Relaxed structures from a DFT study of Mo(PhEt)2 adsorbed on Mo(321)

They can include metastable forms and reference structures, such as a clean host or a free molecule. Learned potentials proposed many of the starting structures, and made any amorphous part.

A slab (C16H20Mo100), relaxed in rev-vdW-DF2 with the first 45 atoms held:
136
Lattice="13.6343 0 0 -5.9991 12.2436 0 0 0 27.5" pbc="T T F"
Mo 0 0 6
Mo 2.363 1.36 6
Mo 4.727 2.721 6
Mo 7.09 4.081 6
Mo 9.453 5.442 6
Mo -1.818 6.802 6
Mo 0.545 8.162 6
Mo 2.909 9.523 6
Mo 5.272 10.883 6
Mo 9.271 0.291 6.841
Mo 11.635 1.652 6.841
Mo 0.364 3.012 6.841
Mo 2.727 4.373 6.841
Mo 5.09 5.733 6.841
Mo 7.453 7.093 6.841
Mo -3.818 8.454 6.841
Mo -1.454 9.814 6.841
Mo 0.909 11.175 6.841
Mo 4.908 0.583 7.683
Mo 7.272 1.943 7.683
Mo 9.635 3.304 7.683
Mo -1.636 4.664 7.683
Mo 0.727 6.025 7.683
Mo 3.09 7.385 7.683
Mo 5.454 8.745 7.683
Mo 7.817 10.106 7.683
Mo -3.454 11.466 7.683
Mo 0.545 0.875 8.525
Mo 2.909 2.235 8.525
Mo 5.272 3.595 8.525
Mo 7.635 4.956 8.525
Mo 9.998 6.316 8.525
Mo -1.272 7.677 8.525
Mo 1.091 9.037 8.525
Mo 3.454 10.397 8.525
Mo 5.817 11.758 8.525
Mo 9.817 1.166 9.366
Mo 12.18 2.526 9.366
Mo 0.909 3.887 9.366
Mo 3.272 5.247 9.366
Mo 5.636 6.608 9.366
Mo 7.999 7.968 9.366
Mo -3.272 9.328 9.366
Mo -0.909 10.689 9.366
Mo 1.454 12.049 9.366
Mo 3.095 0.115 10.213
Mo 5.463 1.476 10.214
Mo 7.83 2.826 10.211
Mo 10.194 4.197 10.207
Mo -1.087 5.558 10.218
Mo 1.279 6.914 10.225
Mo 3.64 8.277 10.228
Mo 6 9.635 10.225
Mo -5.269 10.997 10.199
Mo 12.371 0.414 11.035
Mo 4.019 11.293 11.039
Mo 1.1 1.775 11.087
Mo 3.48 3.14 11.074
Mo 5.852 4.495 11.065
Mo 8.222 5.85 11.067
Mo -3.057 7.226 11.081
Mo -0.701 8.589 11.079
Mo 1.662 9.951 11.071
Mo 8.008 0.693 11.875
Mo 10.389 2.044 11.876
Mo -0.878 3.429 11.941
Mo 1.473 4.816 11.905
Mo 3.849 6.148 11.912
Mo 6.208 7.492 11.907
Mo 8.552 8.854 11.886
Mo -2.73 10.218 11.882
Mo -0.382 11.592 11.928
Mo 6.544 10.478 12.717
Mo -4.749 11.831 12.689
Mo 3.64 1.031 12.759
Mo 6.041 2.329 12.794
Mo 8.4 3.683 12.763
Mo 10.753 5.085 12.781
Mo -0.529 6.427 12.803
Mo 1.809 7.808 12.782
Mo 4.181 9.154 12.761
Mo 4.01 3.996 13.48
Mo 6.356 5.301 13.488
Mo 8.698 6.673 13.497
Mo -2.578 8.094 13.488
Mo -0.215 9.421 13.475
Mo 2.129 10.819 13.463
Mo 4.541 12.217 13.528
Mo 1.674 2.628 13.568
Mo 12.934 1.19 13.65
Mo 2.018 5.618 14.231
Mo 4.363 6.972 14.22
Mo 6.758 8.308 14.212
Mo -4.597 9.685 14.247
Mo 6.236 0.187 14.274
Mo 8.595 1.501 14.323
Mo 10.875 3.024 14.274
Mo -0.309 4.235 14.267
Mo -2.255 11.142 14.384
Mo 1.671 0.431 15.095
C 11.744 0.142 15.602
C 12.818 1.12 15.841
H 6.018 11.346 15.808
C 10.327 0.48 15.855
H 4.221 2.027 16.137
C 12.393 2.522 16.065
C 10.005 1.872 16.235
C -1.26 12.137 16.171
H 3.756 11.93 16.346
H 5.824 0.098 16.406
C 3.822 1.032 16.351
H -0.447 3.206 16.435
H -0.001 0.755 16.51
C 11.052 2.842 16.478
C -1.777 10.827 16.531
H -1.118 9.979 16.719
H 9.067 2.048 16.789
C -3.185 10.736 16.77
H -3.607 9.739 16.949
H -2.176 4.888 16.994
C 2.637 0.937 17.12
H 9.751 4.451 17.058
H 2.186 3.032 17.21
C -3.945 11.876 17.228
C 10.765 4.083 17.292
H -4.832 11.706 17.843
C 2.099 2.14 17.856
H 1.026 2.003 18.072
C 10.896 3.808 18.797
H 3.923 2.562 18.976
H 11.915 3.474 19.048
H 10.196 3.023 19.119
C 2.856 2.377 19.171
H 10.682 4.716 19.379
H 2.449 3.249 19.703
H 2.78 1.502 19.833

A slab (C16H20Mo100), relaxed in rev-vdW-DF2 with the first 45 atoms held:
136
Lattice="13.6343 0 0 -5.9991 12.2436 0 0 0 27.5" pbc="T T F"
Mo 0 0 6
Mo 2.363 1.36 6
Mo 4.727 2.721 6
Mo 7.09 4.081 6
Mo 9.453 5.442 6
Mo -1.818 6.802 6
Mo 0.545 8.162 6
Mo 2.909 9.523 6
Mo 5.272 10.883 6
Mo 9.271 0.291 6.841
Mo 11.635 1.652 6.841
Mo 0.364 3.012 6.841
Mo 2.727 4.373 6.841
Mo 5.09 5.733 6.841
Mo 7.453 7.093 6.841
Mo -3.818 8.454 6.841
Mo -1.454 9.814 6.841
Mo 0.909 11.175 6.841
Mo 4.908 0.583 7.683
Mo 7.272 1.943 7.683
Mo 9.635 3.304 7.683
Mo -1.636 4.664 7.683
Mo 0.727 6.025 7.683
Mo 3.09 7.385 7.683
Mo 5.454 8.745 7.683
Mo 7.817 10.106 7.683
Mo -3.454 11.466 7.683
Mo 0.545 0.875 8.525
Mo 2.909 2.235 8.525
Mo 5.272 3.595 8.525
Mo 7.635 4.956 8.525
Mo 9.998 6.316 8.525
Mo -1.272 7.677 8.525
Mo 1.091 9.037 8.525
Mo 3.454 10.397 8.525
Mo 5.817 11.758 8.525
Mo 9.817 1.166 9.366
Mo 12.18 2.526 9.366
Mo 0.909 3.887 9.366
Mo 3.272 5.247 9.366
Mo 5.636 6.608 9.366
Mo 7.999 7.968 9.366
Mo -3.272 9.328 9.366
Mo -0.909 10.689 9.366
Mo 1.454 12.049 9.366
Mo 3.092 0.118 10.217
Mo 5.462 1.479 10.214
Mo 7.827 2.84 10.219
Mo 10.182 4.194 10.208
Mo -1.083 5.548 10.216
Mo 1.271 6.913 10.223
Mo 3.635 8.274 10.212
Mo 6.002 9.626 10.189
Mo -5.258 10.993 10.215
Mo 12.402 0.419 11.046
Mo 1.104 1.77 11.08
Mo 3.468 3.144 11.088
Mo 5.84 4.502 11.069
Mo 8.214 5.868 11.076
Mo -3.058 7.221 11.063
Mo -0.7 8.586 11.061
Mo 1.663 9.941 11.066
Mo 4.024 11.307 11.06
Mo 8.023 0.712 11.903
Mo 10.404 2.048 11.92
Mo -0.892 3.426 11.864
Mo 1.463 4.793 11.933
Mo 3.812 6.142 11.895
Mo 6.172 7.501 11.874
Mo 8.55 8.86 11.903
Mo -2.714 10.228 11.924
Mo -0.333 11.591 11.897
Mo 4.188 9.132 12.749
Mo 6.522 10.5 12.676
Mo 3.665 0.989 12.762
Mo 6.021 2.35 12.772
Mo 8.381 3.702 12.764
Mo 10.754 5.04 12.759
Mo -0.552 6.452 12.786
Mo 1.827 7.768 12.789
Mo -4.682 11.874 12.787
Mo 4.012 4.005 13.496
Mo 6.336 5.353 13.461
Mo 8.713 6.686 13.461
Mo -2.551 8.04 13.464
Mo -0.205 9.412 13.491
Mo 2.158 10.754 13.481
Mo 4.525 12.134 13.508
Mo 12.929 1.237 13.64
Mo 1.718 2.611 13.576
Mo 6.205 0.15 14.228
Mo 8.548 1.515 14.245
Mo -2.125 11.053 14.235
Mo 10.822 2.889 14.255
Mo -0.401 4.269 14.25
Mo 1.987 5.622 14.259
Mo 4.362 7.04 14.278
Mo 6.678 8.319 14.311
Mo -4.58 9.797 14.351
Mo 7.043 11.156 15.064
C -0.098 1.26 15.807
C 1.348 1.526 15.78
H 2 0.651 15.854
C 1.941 2.792 15.946
C -0.947 2.475 15.972
H 3.935 2.006 16.074
H 3.874 3.78 16.052
C 1.056 3.961 16.119
H 9.542 6.609 16.068
C 5.714 8.115 16.306
H 11.673 2.28 16.383
C -0.345 3.729 16.382
C 6.996 7.48 16.43
C 5.732 9.583 16.385
H 4.746 10.059 16.396
H 13.252 0.452 16.542
C 3.366 2.871 16.454
H 7.066 6.395 16.536
H -3.28 8.124 16.472
C 8.196 8.255 16.485
H 1.509 4.839 16.62
H 4.795 7.569 16.612
C 9.484 7.496 16.733
C 8.147 9.677 16.803
H -0.937 4.465 16.933
C 6.838 10.277 17.029
H -4.632 10.082 17.355
H 6.682 10.966 17.865
C 3.433 2.918 17.987
C 9.6 7.035 18.194
H 4.478 2.967 18.326
H 2.972 2.017 18.42
H 2.903 3.795 18.389
H -3.087 6.499 18.352
H 8.774 6.358 18.461
H 9.573 7.891 18.883

A slab (C16H20Mo100), relaxed in rev-vdW-DF2 with the first 45 atoms held:
136
Lattice="13.6343 0 0 -5.9991 12.2436 0 0 0 27.5" pbc="T T F"
Mo 0 0 6
Mo 2.363 1.36 6
Mo 4.727 2.721 6
Mo 7.09 4.081 6
Mo 9.453 5.442 6
Mo -1.818 6.802 6
Mo 0.545 8.162 6
Mo 2.909 9.523 6
Mo 5.272 10.883 6
Mo 9.271 0.291 6.841
Mo 11.635 1.652 6.841
Mo 0.364 3.012 6.841
Mo 2.727 4.373 6.841
Mo 5.09 5.733 6.841
Mo 7.453 7.093 6.841
Mo -3.818 8.454 6.841
Mo -1.454 9.814 6.841
Mo 0.909 11.175 6.841
Mo 4.908 0.583 7.683
Mo 7.272 1.943 7.683
Mo 9.635 3.304 7.683
Mo -1.636 4.664 7.683
Mo 0.727 6.025 7.683
Mo 3.09 7.385 7.683
Mo 5.454 8.745 7.683
Mo 7.817 10.106 7.683
Mo -3.454 11.466 7.683
Mo 0.545 0.875 8.525
Mo 2.909 2.235 8.525
Mo 5.272 3.595 8.525
Mo 7.635 4.956 8.525
Mo 9.998 6.316 8.525
Mo -1.272 7.677 8.525
Mo 1.091 9.037 8.525
Mo 3.454 10.397 8.525
Mo 5.817 11.758 8.525
Mo 9.817 1.166 9.366
Mo 12.18 2.526 9.366
Mo 0.909 3.887 9.366
Mo 3.272 5.247 9.366
Mo 5.636 6.608 9.366
Mo 7.999 7.968 9.366
Mo -3.272 9.328 9.366
Mo -0.909 10.689 9.366
Mo 1.454 12.049 9.366
Mo 3.098 0.114 10.222
Mo 5.457 1.476 10.194
Mo 7.821 2.832 10.216
Mo 10.184 4.198 10.214
Mo -1.082 5.551 10.211
Mo 1.283 6.919 10.205
Mo 3.637 8.277 10.217
Mo 6.006 9.629 10.225
Mo -5.265 10.993 10.224
Mo 1.11 1.768 11.035
Mo 3.466 3.135 11.041
Mo 12.39 0.418 11.067
Mo 5.83 4.5 11.091
Mo 8.203 5.861 11.077
Mo -3.057 7.218 11.065
Mo -0.685 8.575 11.07
Mo 1.673 9.949 11.081
Mo 4.03 11.303 11.078
Mo 8.018 0.703 11.879
Mo 10.369 2.067 11.916
Mo -0.907 3.412 11.878
Mo 1.465 4.774 11.869
Mo 3.842 6.155 11.935
Mo 6.199 7.536 11.904
Mo 8.577 8.87 11.911
Mo -2.692 10.216 11.906
Mo -0.343 11.59 11.889
Mo 3.632 0.957 12.721
Mo 5.973 2.342 12.734
Mo 8.382 3.713 12.807
Mo 10.758 5.06 12.786
Mo -0.515 6.413 12.763
Mo 1.841 7.806 12.784
Mo 4.198 9.144 12.805
Mo 6.537 10.521 12.785
Mo -4.725 11.866 12.754
Mo 12.871 1.263 13.458
Mo 1.613 2.682 13.515
Mo 8.736 6.705 13.475
Mo -2.553 8.029 13.492
Mo -0.197 9.407 13.5
Mo 2.156 10.814 13.5
Mo 4.529 12.135 13.491
Mo 6.389 5.323 13.562
Mo 3.949 3.928 13.652
Mo 6.139 0.187 14.227
Mo 10.964 2.888 14.248
Mo 6.743 8.327 14.225
Mo -4.537 9.69 14.22
Mo -2.142 11.037 14.212
Mo 8.529 1.653 14.303
Mo -0.342 4.213 14.313
Mo 1.954 5.722 14.276
Mo 4.418 6.955 14.26
Mo 6.331 3.165 15.061
C 2.813 2.782 15.572
H 3.068 1.733 15.755
C 1.405 3.141 15.845
C 3.918 3.728 15.83
H 8.83 4.594 16.075
C 3.513 5.137 16.05
C 1.108 4.537 16.227
H 9.008 2.09 16.26
H 0.822 2.355 16.335
H 4.318 5.808 16.42
C 8.028 2.622 16.535
H 4.699 3.342 16.529
C 2.176 5.485 16.463
C 8.062 4.054 16.633
H 6.923 6.673 16.707
H 0.18 4.725 16.794
H 9.4 6.555 17.002
H 2.631 7.515 17.011
H 0.919 7.107 17.104
H 7.052 0.836 17.32
C 1.93 6.716 17.308
C 7.081 1.927 17.353
C 7.25 4.751 17.561
C 7.33 6.249 17.653
C 8.748 6.795 17.856
H 8.724 7.891 17.944
C 6.301 2.625 18.284
C 6.396 4.018 18.402
H 6.668 6.597 18.462
C 2.09 6.408 18.804
H 9.205 6.383 18.768
H 5.607 2.07 18.918
H 3.107 6.047 19.023
H 5.786 4.545 19.138
H 1.381 5.631 19.126
H 1.91 7.309 19.409

A slab (C16H20Mo100), relaxed in rev-vdW-DF2 with the first 45 atoms held:
136
Lattice="13.6343 0 0 -5.9991 12.2436 0 0 0 27.5" pbc="T T F"
Mo 0 0 6
Mo 2.363 1.36 6
Mo 4.727 2.721 6
Mo 7.09 4.081 6
Mo 9.453 5.442 6
Mo -1.818 6.802 6
Mo 0.545 8.162 6
Mo 2.909 9.523 6
Mo 5.272 10.883 6
Mo 9.271 0.291 6.841
Mo 11.635 1.652 6.841
Mo 0.364 3.012 6.841
Mo 2.727 4.373 6.841
Mo 5.09 5.733 6.841
Mo 7.453 7.093 6.841
Mo -3.818 8.454 6.841
Mo -1.454 9.814 6.841
Mo 0.909 11.175 6.841
Mo 4.908 0.583 7.683
Mo 7.272 1.943 7.683
Mo 9.635 3.304 7.683
Mo -1.636 4.664 7.683
Mo 0.727 6.025 7.683
Mo 3.09 7.385 7.683
Mo 5.454 8.745 7.683
Mo 7.817 10.106 7.683
Mo -3.454 11.466 7.683
Mo 0.545 0.875 8.525
Mo 2.909 2.235 8.525
Mo 5.272 3.595 8.525
Mo 7.635 4.956 8.525
Mo 9.998 6.316 8.525
Mo -1.272 7.677 8.525
Mo 1.091 9.037 8.525
Mo 3.454 10.397 8.525
Mo 5.817 11.758 8.525
Mo 9.817 1.166 9.366
Mo 12.18 2.526 9.366
Mo 0.909 3.887 9.366
Mo 3.272 5.247 9.366
Mo 5.636 6.608 9.366
Mo 7.999 7.968 9.366
Mo -3.272 9.328 9.366
Mo -0.909 10.689 9.366
Mo 1.454 12.049 9.366
Mo 3.095 0.115 10.213
Mo 5.463 1.476 10.214
Mo 7.83 2.826 10.211
Mo 10.194 4.197 10.207
Mo -1.087 5.558 10.218
Mo 1.279 6.914 10.225
Mo 3.64 8.277 10.228
Mo 5.999 9.635 10.225
Mo -5.269 10.997 10.199
Mo 12.371 0.414 11.035
Mo 4.019 11.293 11.039
Mo 1.1 1.775 11.087
Mo 3.48 3.14 11.075
Mo 5.852 4.495 11.065
Mo 8.222 5.85 11.067
Mo -3.057 7.226 11.081
Mo -0.701 8.589 11.079
Mo 1.661 9.951 11.071
Mo 8.008 0.693 11.876
Mo 10.389 2.044 11.876
Mo -0.878 3.429 11.941
Mo 1.473 4.816 11.905
Mo 3.85 6.148 11.912
Mo 6.208 7.492 11.907
Mo 8.552 8.854 11.886
Mo -2.73 10.218 11.881
Mo -0.382 11.592 11.928
Mo 6.544 10.477 12.717
Mo -4.749 11.831 12.689
Mo 3.64 1.031 12.759
Mo 6.04 2.328 12.794
Mo 8.4 3.683 12.763
Mo 10.753 5.085 12.781
Mo -0.529 6.427 12.803
Mo 1.809 7.808 12.782
Mo 4.181 9.154 12.761
Mo 4.01 3.996 13.48
Mo 6.356 5.301 13.488
Mo 8.698 6.673 13.497
Mo -2.578 8.094 13.487
Mo -0.215 9.421 13.475
Mo 2.129 10.819 13.463
Mo 4.541 12.217 13.529
Mo 12.934 1.19 13.65
Mo 1.674 2.628 13.569
Mo 2.018 5.618 14.231
Mo 4.363 6.972 14.22
Mo 6.758 8.307 14.212
Mo -4.597 9.685 14.247
Mo 6.235 0.186 14.275
Mo 8.595 1.501 14.323
Mo 10.874 3.024 14.274
Mo -0.308 4.235 14.267
Mo -2.255 11.14 14.383
Mo 1.67 0.43 15.095
C 11.745 0.143 15.602
C 12.819 1.12 15.84
H 6.019 11.346 15.808
C 10.328 0.481 15.855
H 4.218 2.023 16.149
C 12.394 2.522 16.064
C 10.007 1.873 16.236
C -1.262 12.132 16.173
H 3.757 11.931 16.347
H 5.822 0.093 16.408
C 3.819 1.026 16.357
H -0.445 3.207 16.433
H 0 0.756 16.51
C 11.053 2.843 16.477
C -1.777 10.82 16.529
H -1.118 9.973 16.715
H 9.068 2.049 16.79
C -3.186 10.726 16.763
H -3.606 9.728 16.94
H -2.176 4.891 16.988
C 2.633 0.926 17.123
H 9.753 4.452 17.058
H 2.195 3.022 17.233
C -3.949 11.864 17.224
C 10.767 4.085 17.29
H -4.837 11.691 17.836
C 2.095 2.124 17.867
H 1.018 1.992 18.071
C 10.904 3.813 18.795
H 3.91 2.515 19.013
H 11.924 3.48 19.042
H 10.205 3.028 19.12
C 2.84 2.338 19.194
H 10.692 4.722 19.376
H 2.435 3.207 19.733
H 2.748 1.456 19.844
